Relaxed structures from a DFT study of randomly placed interstitial H atoms in Ru (P63/mmc); 3.1 per 100 lattice sites

They can include metastable forms, forms that only their symmetry keeps from distorting, and reference structures, such as a clean host or a free molecule. Many lattices were held, and may come from another functional. Learned potentials proposed many of the starting structures, and made any amorphous part.

A periodic cell (6 H and 192 Ru atoms), relaxed in PBEsol with the lattice free:
198
Lattice="5.3832 -9.3224 -8.4815 10.7657 -0.0005 8.4816 -5.3824 -9.3222 8.4817" pbc="T T T"
Ru 5.381 -10.88 -5.293
Ru 4.044 -8.552 -5.296
Ru 6.728 -8.545 -5.298
Ru 2.695 -12.435 -3.182
Ru 5.387 -12.432 -3.18
Ru 4.037 -10.102 -3.178
Ru 6.731 -10.101 -3.179
Ru 9.418 -10.104 -3.18
Ru 2.695 -7.771 -3.179
Ru 5.385 -7.777 -3.185
Ru 8.076 -7.773 -3.184
Ru 4.038 -5.449 -3.172
Ru 2.692 -15.526 -1.064
Ru 1.352 -13.208 -1.051
Ru 4.04 -13.206 -1.062
Ru 6.73 -13.204 -1.061
Ru 2.694 -10.88 -1.058
Ru 5.382 -10.875 -1.065
Ru 8.075 -10.88 -1.061
Ru 10.766 -10.878 -1.066
Ru 9.415 -8.55 -1.067
Ru 12.108 -8.55 -1.064
Ru 1.348 -8.544 -1.058
Ru 4.037 -8.546 -1.06
Ru 6.728 -8.545 -1.062
Ru 5.385 -6.256 -1.077
Ru 2.682 -6.222 -1.06
Ru 8.082 -6.22 -1.064
Ru 1.342 -3.885 -1.053
Ru 4.006 -3.872 -1.076
H 5.384 -4.669 0
Ru 5.379 -12.424 1.049
Ru 10.776 -12.431 1.047
Ru 6.725 -10.096 1.049
Ru 12.114 -10.107 1.048
Ru 10.735 -7.787 1.039
Ru 13.487 -7.789 1.036
Ru -0.007 -17.089 1.064
Ru 2.694 -17.053 1.085
Ru 1.35 -14.762 1.064
Ru 4.037 -14.76 1.058
Ru 6.723 -14.763 1.052
Ru 0.004 -12.428 1.057
Ru 2.693 -12.431 1.061
Ru 8.07 -12.431 1.051
Ru 1.351 -10.098 1.052
Ru 4.036 -10.1 1.059
Ru 9.421 -10.096 1.053
Ru 14.806 -10.101 1.06
Ru 0.002 -7.768 1.062
Ru 2.69 -7.766 1.062
Ru 5.38 -7.779 1.067
Ru 8.075 -7.769 1.059
Ru 4.006 -5.457 1.086
Ru 6.759 -5.46 1.088
Ru 1.345 -5.44 1.065
Ru 9.411 -5.433 1.061
Ru 0 -3.11 1.064
Ru 2.683 -3.113 1.072
Ru 5.385 -3.075 1.086
Ru 1.316 -0.795 1.083
H 12.111 -6.996 2.122
Ru 9.451 -13.226 3.132
Ru 4.043 -17.868 3.186
Ru 8.075 -15.573 3.154
Ru -0.002 -15.537 3.183
Ru 2.695 -15.531 3.189
Ru 5.375 -15.541 3.179
Ru -1.344 -13.241 3.157
Ru 1.351 -13.21 3.178
Ru 4.038 -13.203 3.178
Ru 6.688 -13.194 3.151
Ru 12.121 -13.211 3.175
Ru 0.033 -10.854 3.158
Ru 2.689 -10.874 3.178
Ru 5.386 -10.873 3.178
Ru 10.798 -10.862 3.156
Ru 13.458 -10.876 3.18
Ru 8.044 -10.848 3.151
Ru 12.113 -8.582 3.204
Ru -1.346 -8.533 3.177
Ru 1.35 -8.546 3.18
Ru 4.035 -8.543 3.183
Ru 6.726 -8.546 3.181
Ru 9.412 -8.542 3.182
Ru 0 -6.213 3.181
Ru 2.688 -6.215 3.19
Ru 5.378 -6.217 3.186
Ru 8.079 -6.218 3.191
Ru 10.737 -6.198 3.207
Ru 13.489 -6.198 3.203
Ru -1.34 -3.888 3.181
Ru 1.346 -3.886 3.186
Ru 4.034 -3.884 3.188
Ru 6.732 -3.882 3.186
Ru 9.419 -3.884 3.187
Ru 2.689 -1.558 3.187
Ru 5.385 -1.555 3.195
H 8.071 -13.985 4.232
H -1.343 -11.651 4.233
H 9.424 -11.653 4.232
Ru 5.381 -17.093 5.3
Ru 8.074 -17.103 5.301
Ru 1.348 -14.764 5.301
Ru 4.04 -14.761 5.302
Ru 6.698 -14.777 5.323
Ru 9.45 -14.787 5.325
Ru 12.112 -14.757 5.299
Ru -2.726 -12.448 5.313
Ru 0.031 -12.442 5.32
Ru 2.693 -12.428 5.295
Ru 5.376 -12.424 5.303
Ru 8.045 -12.411 5.342
Ru 10.806 -12.442 5.328
Ru -1.341 -10.064 5.318
Ru 1.357 -10.093 5.302
Ru 4.038 -10.098 5.298
Ru 6.721 -10.093 5.306
Ru 9.418 -10.066 5.327
Ru 12.121 -10.101 5.312
Ru -2.688 -7.765 5.297
Ru 0.005 -7.766 5.294
Ru 2.693 -7.769 5.302
Ru 5.383 -7.766 5.298
Ru 8.074 -7.769 5.306
Ru 10.762 -7.772 5.307
Ru -1.341 -5.437 5.299
Ru 1.346 -5.435 5.302
Ru 4.037 -5.437 5.303
Ru 6.728 -5.437 5.302
Ru 9.415 -5.436 5.314
Ru 12.111 -5.433 5.306
Ru 2.692 -3.109 5.301
Ru 5.383 -3.111 5.304
Ru 8.073 -3.106 5.301
Ru 10.763 -3.11 5.303
Ru 6.728 -0.777 5.303
Ru 9.426 -17.872 7.414
Ru 5.375 -15.537 7.426
Ru 8.078 -15.542 7.42
Ru 10.773 -15.541 7.425
Ru 1.381 -13.193 7.408
Ru 4.034 -13.203 7.421
Ru 6.722 -13.202 7.425
Ru 9.424 -13.205 7.426
Ru -2.696 -10.908 7.404
Ru 0.014 -10.868 7.42
Ru 2.695 -10.874 7.424
Ru 5.38 -10.874 7.422
Ru 8.07 -10.867 7.432
Ru 10.77 -10.872 7.427
Ru -4.068 -8.525 7.399
Ru -1.314 -8.522 7.407
Ru 1.347 -8.544 7.422
Ru 4.043 -8.542 7.419
Ru 6.727 -8.542 7.422
Ru 9.421 -8.539 7.43
Ru 0.002 -6.216 7.42
Ru 2.691 -6.213 7.417
Ru 5.384 -6.214 7.419
Ru 8.071 -6.216 7.423
Ru 10.764 -6.217 7.426
Ru 4.037 -3.885 7.42
Ru 6.731 -3.884 7.419
Ru 9.417 -3.885 7.426
Ru 8.076 -1.555 7.419
Ru 10.755 -1.559 7.42
H -2.691 -9.32 8.481
Ru 9.431 -14.76 9.532
Ru 6.731 -14.728 9.519
Ru 5.38 -12.431 9.539
Ru 8.07 -12.431 9.539
Ru 1.345 -10.1 9.544
Ru 4.038 -10.096 9.54
Ru 6.722 -10.095 9.536
Ru 9.423 -10.09 9.541
Ru 0.01 -7.763 9.546
Ru 2.694 -7.772 9.531
Ru 5.387 -7.768 9.539
Ru 8.073 -7.767 9.543
Ru 4.041 -5.447 9.527
Ru 6.731 -5.438 9.537
Ru 9.416 -5.442 9.543
Ru 8.077 -3.109 9.541
Ru 2.702 -12.424 9.55
Ru -1.316 -10.116 9.568
Ru 8.044 -10.857 11.637
Ru 6.718 -13.203 11.66
Ru 2.689 -10.872 11.664
Ru 5.382 -10.878 11.661
Ru 1.347 -8.546 11.663
Ru 4.036 -8.545 11.656
Ru 6.729 -8.549 11.661
Ru 5.391 -6.216 11.653
Ru 8.073 -6.214 11.665
Ru 4.037 -10.101 13.777
Ru 6.716 -10.1 13.782
Ru 5.382 -7.764 13.772

A periodic cell (6 H and 192 Ru atoms), relaxed in PBEsol with the lattice free:
198
Lattice="-8.0658 9.3161 -4.2461 -2.6896 4.6556 12.7347 10.767 9.3254 -0.0033" pbc="T T T"
Ru -6.724 8.574 -3.156
Ru -5.375 10.878 -3.179
Ru -2.682 10.875 -3.178
Ru -4.029 13.204 -3.182
Ru -1.34 13.202 -3.184
Ru 0.007 15.533 -3.184
Ru 2.667 15.518 -3.159
Ru 1.343 17.87 -3.18
Ru -4.026 5.434 -1.054
Ru -1.341 5.442 -1.061
Ru 1.346 5.438 -1.061
Ru -5.369 7.768 -1.056
Ru -2.683 7.767 -1.06
Ru 0.004 7.767 -1.063
Ru 2.692 7.768 -1.06
Ru -6.717 10.099 -1.057
Ru -4.026 10.096 -1.06
Ru -1.34 10.095 -1.062
Ru 1.35 10.096 -1.064
Ru 4.04 10.1 -1.06
Ru 6.728 10.108 -1.057
Ru -5.372 12.425 -1.065
Ru -2.682 12.425 -1.063
Ru 0.006 12.424 -1.063
Ru 2.697 12.426 -1.063
Ru 5.388 12.429 -1.06
Ru 8.08 12.437 -1.064
Ru -1.339 14.754 -1.065
Ru 1.35 14.753 -1.058
Ru 4.045 14.754 -1.058
Ru 0.009 17.085 -1.064
Ru 2.697 17.091 -1.057
Ru 0.003 15.526 1.045
Ru -1.34 17.854 1.049
Ru 1.358 17.861 1.05
Ru -0.003 1.558 1.069
Ru -1.343 3.887 1.06
Ru 1.346 3.885 1.062
Ru -2.685 6.213 1.061
Ru 0.002 6.212 1.059
Ru 2.69 6.212 1.061
Ru 5.378 6.214 1.06
Ru -6.719 8.541 1.057
Ru -4.029 8.541 1.062
Ru -1.341 8.54 1.06
Ru 1.346 8.541 1.057
Ru 4.038 8.542 1.059
Ru 6.727 8.544 1.057
Ru -8.058 10.87 1.053
Ru -5.371 10.868 1.06
Ru -2.683 10.87 1.059
Ru 0.002 10.87 1.055
Ru 2.694 10.867 1.051
Ru 5.386 10.875 1.057
Ru 8.077 10.88 1.058
Ru -6.717 13.197 1.057
Ru -4.029 13.199 1.059
Ru -1.34 13.197 1.056
Ru 1.346 13.197 1.053
Ru 4.046 13.201 1.053
Ru 6.735 13.207 1.055
Ru -2.684 15.525 1.056
Ru 2.699 15.539 1.051
Ru 5.395 15.54 1.051
Ru 4.076 14.781 3.149
Ru 0.005 3.109 3.181
Ru -4.028 5.437 3.18
Ru -1.338 5.437 3.181
Ru 1.349 5.436 3.182
Ru 4.038 5.439 3.182
Ru -5.371 7.765 3.184
Ru -2.683 7.764 3.182
Ru 0.003 7.761 3.181
Ru 2.694 7.763 3.178
Ru 5.386 7.764 3.178
Ru -6.714 10.091 3.182
Ru -4.022 10.094 3.183
Ru -1.34 10.093 3.182
Ru 1.345 10.09 3.172
Ru 4.04 10.088 3.173
Ru 6.737 10.095 3.172
Ru 9.424 10.103 3.181
Ru -8.055 12.416 3.175
Ru -5.368 12.421 3.172
Ru -2.685 12.422 3.182
Ru -0.002 12.418 3.173
Ru 2.695 12.391 3.15
Ru 5.404 12.426 3.168
Ru 8.084 12.434 3.175
Ru -1.335 14.748 3.179
Ru -4.027 14.751 3.179
Ru 1.323 14.772 3.154
Ru 0.007 17.047 3.155
Ru -2.691 17.073 3.176
Ru 2.709 17.093 3.172
Ru 1.388 19.434 3.154
H 2.691 13.98 4.229
H 0.012 18.634 4.236
Ru -1.338 3.881 5.302
Ru -2.684 6.213 5.303
Ru 0.002 6.208 5.305
Ru 2.692 6.212 5.304
Ru -4.025 8.542 5.305
Ru -1.343 8.539 5.302
Ru 1.345 8.539 5.3
Ru 4.039 8.526 5.293
Ru 2.658 10.838 5.278
Ru -8.05 10.86 5.3
Ru -5.37 10.868 5.302
Ru -2.688 10.87 5.305
Ru 0 10.869 5.3
Ru 5.417 10.857 5.265
Ru 8.08 10.879 5.294
Ru -9.437 13.184 5.276
Ru -6.685 13.184 5.275
Ru -4.033 13.196 5.302
Ru -1.34 13.196 5.304
Ru 1.307 13.19 5.317
Ru 4.078 13.227 5.297
Ru 6.745 13.213 5.29
Ru -5.368 15.533 5.3
Ru -2.684 15.524 5.304
Ru -0.001 15.523 5.312
Ru 5.398 15.542 5.305
Ru 2.7 15.567 5.326
Ru -4.028 17.844 5.314
Ru -1.369 17.84 5.327
Ru 1.383 17.843 5.321
Ru 4.048 17.864 5.301
Ru 0.004 20.223 5.324
H 4.031 11.64 6.325
H -8.063 13.985 6.357
Ru -1.344 5.438 7.42
Ru 1.353 5.438 7.419
Ru -5.37 7.763 7.43
Ru -2.684 7.768 7.426
Ru 0.004 7.768 7.417
Ru 2.695 7.764 7.427
Ru 4.041 10.034 7.428
Ru -6.71 10.086 7.427
Ru -4.028 10.095 7.427
Ru -1.343 10.095 7.425
Ru 1.33 10.083 7.428
Ru 6.716 10.107 7.4
Ru -8.029 12.404 7.429
Ru -5.365 12.419 7.43
Ru -2.687 12.425 7.425
Ru 0 12.422 7.434
Ru 8.079 12.44 7.414
Ru 2.641 12.453 7.431
Ru 5.444 12.455 7.429
Ru -1.34 14.75 7.431
Ru -6.688 14.769 7.449
Ru -4.029 14.752 7.426
Ru 1.346 14.757 7.435
Ru 4.048 14.779 7.432
Ru 6.737 14.763 7.424
Ru -5.372 17.083 7.429
Ru -2.685 17.076 7.437
Ru 0.005 17.081 7.434
Ru 2.702 17.088 7.439
Ru -1.344 19.408 7.437
Ru 1.362 19.385 7.408
Ru -0.027 21.766 7.415
H 4.036 11.653 8.526
H 1.352 20.965 8.494
Ru -2.698 6.221 9.544
Ru 0.001 6.248 9.522
Ru -1.342 8.543 9.549
Ru -2.688 15.524 9.55
Ru 0.003 15.532 9.549
Ru 4.047 17.864 9.55
Ru -4.029 8.544 9.551
Ru 1.341 8.541 9.553
Ru -8.036 10.845 9.581
Ru -5.375 10.868 9.553
Ru -2.69 10.873 9.55
Ru -0.001 10.869 9.553
Ru 2.658 10.853 9.578
Ru 5.408 10.858 9.581
Ru -6.707 13.201 9.559
Ru -4.03 13.198 9.551
Ru -1.343 13.198 9.55
Ru 1.335 13.208 9.558
Ru 4.038 13.244 9.578
Ru 6.739 13.216 9.551
Ru 2.696 15.536 9.552
Ru 5.387 15.538 9.552
Ru -1.341 17.858 9.551
Ru 1.351 17.853 9.554
Ru -1.373 5.464 11.694
Ru -2.689 7.766 11.673
Ru 0.003 7.775 11.677
Ru 1.344 10.092 11.68
Ru 4.038 10.094 11.681
Ru 2.687 12.428 11.677
Ru 5.388 12.433 11.679
Ru 6.733 14.763 11.674

A periodic cell (6 H and 192 Ru atoms), relaxed in PBEsol with the lattice free:
198
Lattice="1.3409 -2.3228 12.7186 -12.1206 -6.9972 0.0003 6.7232 -11.6435 -4.247" pbc="T T T"
Ru -5.396 -17.086 -3.182
Ru -2.702 -17.088 -3.186
Ru -4.052 -14.755 -3.192
Ru -1.357 -14.752 -3.193
Ru 1.339 -14.762 -3.2
Ru 2.712 -12.451 -3.204
Ru -0.042 -12.441 -3.211
Ru 5.373 -12.425 -3.182
Ru 4.067 -10.101 -3.16
H 1.331 -11.658 -2.121
Ru -4.051 -17.869 -1.076
Ru -5.388 -15.528 -1.07
Ru -2.729 -15.513 -1.091
Ru 0.022 -15.515 -1.091
Ru -6.736 -13.195 -1.069
Ru -4.049 -13.202 -1.069
Ru -1.365 -13.197 -1.065
Ru 4.039 -13.205 -1.064
Ru -8.083 -10.874 -1.063
Ru -5.395 -10.871 -1.063
Ru -2.703 -10.871 -1.062
Ru 5.38 -10.872 -1.062
Ru -1.358 -8.576 -1.082
Ru -6.735 -8.544 -1.063
Ru -4.053 -8.547 -1.066
Ru 1.342 -8.529 -1.059
Ru 4.031 -8.53 -1.061
Ru -2.729 -6.195 -1.085
Ru 0.024 -6.193 -1.083
Ru 2.69 -6.202 -1.059
Ru 1.345 -3.881 -1.061
Ru 1.338 -13.238 -1.042
Ru -0.044 -10.855 -1.035
Ru 2.71 -10.856 -1.044
H -1.351 -16.311 -0.013
H -1.359 -6.989 -0.006
Ru -5.367 -17.104 1.032
Ru -6.74 -14.72 1.032
Ru 4.002 -10.107 1.042
Ru -2.732 -17.103 1.074
Ru 1.341 -14.757 1.064
Ru -4.05 -14.745 1.055
Ru -1.358 -14.721 1.078
Ru -8.084 -12.428 1.055
Ru -5.395 -12.427 1.055
Ru -2.705 -12.425 1.058
Ru -0.016 -12.427 1.061
Ru 2.686 -12.426 1.058
Ru 5.375 -12.431 1.052
Ru -9.433 -10.1 1.059
Ru -6.74 -10.099 1.058
Ru -4.051 -10.093 1.059
Ru -1.364 -10.101 1.07
Ru 1.338 -10.087 1.063
Ru -10.767 -7.776 1.061
Ru -8.084 -7.778 1.053
Ru -5.391 -7.771 1.057
Ru -2.732 -7.785 1.083
Ru 0.018 -7.781 1.084
Ru 2.677 -7.755 1.057
Ru -6.732 -5.446 1.053
Ru -4.05 -5.434 1.061
Ru -1.35 -5.405 1.083
Ru 1.351 -5.428 1.064
Ru -2.693 -3.11 1.06
Ru -0.001 -3.113 1.066
H -6.739 -16.304 2.116
Ru -4.045 -17.863 3.176
Ru -1.356 -17.862 3.174
Ru -5.367 -15.51 3.2
Ru -2.707 -15.526 3.179
Ru -0.007 -15.527 3.179
Ru 2.679 -15.53 3.174
Ru -6.74 -13.192 3.18
Ru -4.048 -13.2 3.178
Ru -1.357 -13.192 3.182
Ru 1.336 -13.199 3.176
Ru 4.028 -13.196 3.172
Ru 6.717 -13.192 3.167
Ru -8.085 -10.876 3.175
Ru -5.391 -10.876 3.175
Ru -2.703 -10.87 3.181
Ru -0.011 -10.868 3.177
Ru 2.674 -10.871 3.18
Ru 5.376 -10.898 3.195
Ru -9.427 -8.549 3.178
Ru -6.738 -8.545 3.177
Ru -4.05 -8.545 3.187
Ru -1.357 -8.544 3.185
Ru 1.342 -8.537 3.185
Ru 4.002 -8.515 3.2
Ru -8.079 -6.255 3.156
Ru -5.381 -6.22 3.176
Ru -2.699 -6.212 3.185
Ru 0 -6.209 3.184
Ru 2.69 -6.206 3.179
Ru -4.042 -3.884 3.181
Ru -1.347 -3.88 3.185
Ru 1.344 -3.88 3.181
Ru 0.002 -1.555 3.179
Ru -4.052 -19.379 5.269
Ru -5.39 -17.081 5.291
Ru -2.705 -17.082 5.295
Ru -0.014 -17.081 5.292
Ru 1.328 -14.75 5.289
Ru 4.025 -14.754 5.284
Ru -6.744 -14.746 5.299
Ru -4.049 -14.749 5.303
Ru -1.359 -14.748 5.294
Ru -8.087 -12.427 5.297
Ru -5.396 -12.425 5.298
Ru -2.706 -12.422 5.297
Ru -0.015 -12.42 5.293
Ru 2.674 -12.423 5.291
Ru 5.37 -12.419 5.291
Ru -9.43 -10.103 5.296
Ru -6.737 -10.098 5.294
Ru -4.049 -10.099 5.297
Ru -1.359 -10.093 5.297
Ru 1.328 -10.088 5.292
Ru 4.025 -10.084 5.295
Ru -10.775 -7.772 5.298
Ru -8.083 -7.782 5.303
Ru -5.393 -7.768 5.3
Ru -2.702 -7.766 5.3
Ru -0.011 -7.762 5.3
Ru 2.68 -7.755 5.303
Ru -6.704 -5.457 5.323
Ru -4.044 -5.44 5.299
Ru -1.35 -5.436 5.297
Ru 1.341 -5.434 5.297
Ru -2.698 -3.109 5.302
Ru -0.003 -3.107 5.299
Ru -1.357 -17.857 7.411
Ru -4.053 -17.847 7.415
Ru -5.397 -15.527 7.415
Ru -2.703 -15.523 7.413
Ru -0.017 -15.526 7.406
Ru 2.677 -15.524 7.405
Ru -6.741 -13.198 7.417
Ru -4.051 -13.194 7.418
Ru -1.363 -13.195 7.413
Ru 1.318 -13.197 7.405
Ru 4.03 -13.225 7.387
Ru 6.701 -13.179 7.43
Ru -8.08 -10.875 7.41
Ru -5.393 -10.869 7.416
Ru -2.705 -10.868 7.417
Ru -0.014 -10.864 7.414
Ru 2.65 -10.84 7.386
Ru 5.407 -10.843 7.39
Ru -9.426 -8.545 7.414
Ru -6.737 -8.544 7.417
Ru -4.048 -8.542 7.417
Ru -1.357 -8.538 7.418
Ru 1.335 -8.534 7.417
Ru 4.031 -8.52 7.412
Ru -5.385 -6.216 7.426
Ru -2.698 -6.21 7.416
Ru -0.007 -6.206 7.415
Ru 2.686 -6.203 7.417
Ru -1.354 -3.884 7.409
Ru 1.345 -3.885 7.412
H 4.033 -11.635 8.46
Ru -5.393 -17.073 9.54
Ru -6.743 -14.751 9.536
Ru -4.054 -14.748 9.533
Ru -1.363 -14.749 9.531
Ru -8.088 -12.423 9.537
Ru -5.397 -12.419 9.536
Ru -2.71 -12.421 9.536
Ru -0.025 -12.419 9.527
Ru 2.644 -12.397 9.533
Ru -9.402 -10.115 9.513
Ru -6.741 -10.096 9.536
Ru -4.049 -10.093 9.535
Ru -1.364 -10.093 9.531
Ru 1.329 -10.084 9.535
Ru -8.078 -7.763 9.534
Ru -5.393 -7.768 9.538
Ru -2.707 -7.763 9.528
Ru -0.012 -7.752 9.532
Ru 2.688 -7.753 9.531
Ru -4.047 -5.437 9.539
Ru -1.354 -5.433 9.533
Ru 1.338 -5.438 9.533
Ru -0.032 -3.122 9.511
Ru 4.026 -10.05 9.555
H 1.347 -2.331 10.596
Ru -8.079 -10.874 11.659
Ru -9.401 -8.524 11.682
Ru -6.741 -8.542 11.657
Ru -4.045 -8.538 11.656
Ru -5.393 -6.213 11.655
Ru -2.699 -6.211 11.652
Ru -0.005 -6.198 11.654
Ru -1.357 -3.886 11.655
Ru 1.343 -3.91 11.682
